Relaxed structures: ZnO/Mg0.25Zn0.75O on Cd0.0625Zn0.9375O(10−10)

Each layer is strained to the substrate's lattice, and an alloy is one quasirandom cell.

Bulk Mg0.25Zn0.75O, strained in its (10-10) plane (4 Mg, 16 O and 12 Zn atoms), relaxed in r2SCAN+rVV10:
32
Lattice="10.506 0 0 0 6.502 0 0 -3.251 5.5517" pbc="T T T"
O 0.658 1.619 0.938
Zn 3.937 1.6 0.927
O 5.92 1.634 0.943
Zn 9.182 1.639 0.928
O 0.67 4.88 0.937
Zn 3.942 4.891 0.93
O 5.925 4.875 0.931
Zn 9.198 4.867 0.924
Mg 1.302 0.001 1.837
O 8.551 0 1.841
Zn 1.314 3.248 1.835
O 3.3 3.247 1.837
O 8.519 3.255 1.843
O 3.271 -0.006 1.855
Zn 6.56 -0.004 1.853
Mg 6.545 3.263 1.853
O 0.675 0 3.697
Mg 3.935 -0.013 3.7
O 5.905 0.018 3.72
Zn 9.198 0.007 3.713
O 0.669 3.246 3.708
O 5.917 3.247 3.707
Zn 3.931 3.25 3.715
Zn 9.196 3.25 3.702
Zn 1.3 -1.624 4.627
O 3.286 -1.623 4.615
Zn 6.545 -1.623 4.617
O 8.536 -1.623 4.613
Zn 1.317 1.618 4.627
O 3.302 1.609 4.612
Mg 6.557 1.639 4.628
O 8.529 1.629 4.617

A superlattice of the two layers (8 Mg, 64 O and 56 Zn atoms), relaxed in r2SCAN:
128
Lattice="10.506 0 0 0 6.502 0 0 0 22.1865" pbc="T T T"
O 0.656 1.622 0.922
Zn 3.931 1.62 0.92
O 5.913 1.623 0.921
Zn 9.18 1.624 0.917
O 0.663 4.874 0.92
Zn 3.937 4.877 0.926
O 5.918 4.873 0.917
Zn 9.189 4.877 0.912
Zn 1.306 3.248 1.834
O 3.285 3.248 1.832
Zn 6.556 3.251 1.837
O 8.537 3.252 1.828
Zn 1.305 6.499 1.834
O 3.284 6.5 1.834
Zn 6.555 6.497 1.837
O 8.536 6.5 1.829
Zn 3.931 0 3.699
Zn 9.183 0 3.694
O 0.657 3.249 3.698
O 5.91 3.249 3.702
Zn 3.931 3.25 3.697
Zn 9.183 3.251 3.694
O 0.656 6.5 3.698
O 5.91 6.501 3.701
Zn 1.303 1.623 4.61
O 3.283 1.625 4.608
Zn 6.557 1.624 4.612
O 8.537 1.625 4.606
Zn 1.304 4.874 4.61
O 3.283 4.875 4.608
Zn 6.557 4.875 4.612
O 8.537 4.876 4.607
O 0.656 1.625 6.475
Zn 3.93 1.627 6.473
O 5.909 1.626 6.477
Zn 9.182 1.627 6.473
O 0.656 4.876 6.475
Zn 3.93 4.877 6.474
O 5.909 4.876 6.477
Zn 9.182 4.878 6.473
O 3.282 0.001 7.383
Zn 6.557 0 7.387
O 8.537 0.001 7.386
Zn 1.304 3.25 7.385
O 3.284 3.252 7.387
Zn 6.555 3.251 7.39
O 8.535 3.252 7.384
Zn 1.302 6.501 7.387
Zn 3.928 0.003 9.246
O 5.907 0.003 9.25
O 0.653 3.251 9.247
Zn 9.18 3.254 9.248
O 0.657 0.001 9.253
Zn 9.183 0.003 9.252
Zn 3.931 3.253 9.252
O 5.911 3.253 9.256
Zn 1.3 1.631 10.162
O 3.282 1.627 10.161
Zn 6.554 1.623 10.168
O 8.535 1.629 10.162
Zn 1.301 4.872 10.161
O 3.282 4.88 10.158
Zn 6.555 4.884 10.165
O 8.537 4.879 10.164
O 0.664 1.62 12.029
Zn 3.941 1.608 12.022
O 5.922 1.637 12.036
Zn 9.188 1.642 12.026
O 0.669 4.882 12.03
Zn 3.936 4.897 12.021
O 5.918 4.881 12.03
Zn 9.196 4.866 12.026
Mg 1.3 0.001 12.924
O 3.268 0.002 12.947
Zn 6.567 0.002 12.94
O 8.555 0.002 12.935
Zn 1.319 3.25 12.924
O 3.305 3.253 12.928
Mg 6.546 3.264 12.933
O 8.516 3.255 12.938
O 0.682 0.001 14.781
O 5.907 0.02 14.805
Zn 9.205 0.009 14.804
O 0.674 3.247 14.795
O 5.928 3.245 14.787
Zn 9.2 3.249 14.793
Zn 3.941 3.254 14.803
Mg 3.94 6.495 14.785
Zn 1.326 1.619 15.709
O 3.312 1.612 15.696
Mg 6.559 1.637 15.709
O 8.528 1.628 15.703
Zn 1.31 4.879 15.709
O 3.297 4.886 15.698
Zn 6.552 4.879 15.698
O 8.543 4.88 15.699
O 0.677 1.629 17.57
Zn 3.95 1.645 17.566
O 5.933 1.619 17.561
Zn 9.203 1.612 17.56
O 0.667 4.868 17.571
Zn 3.945 4.854 17.561
O 5.929 4.885 17.576
Zn 9.189 4.889 17.564
Mg 6.545 0.008 18.485
O 8.517 0.002 18.474
Mg 1.304 3.25 18.467
O 3.271 3.249 18.487
Zn 6.567 3.244 18.479
O 8.558 3.248 18.473
Zn 1.324 6.498 18.464
O 3.311 6.5 18.47
O 0.683 3.249 20.325
Mg 3.937 3.24 20.326
O 5.903 3.265 20.342
Zn 9.205 3.257 20.344
O 0.673 6.496 20.332
Zn 3.94 6.501 20.348
O 5.927 6.485 20.338
Zn 9.198 6.497 20.328
Zn 1.31 1.621 21.25
O 3.294 1.632 21.239
Zn 6.551 1.626 21.234
O 8.54 1.625 21.237
Zn 1.325 4.873 21.25
O 3.309 4.858 21.24
O 8.526 4.877 21.24
Mg 6.558 4.873 21.255
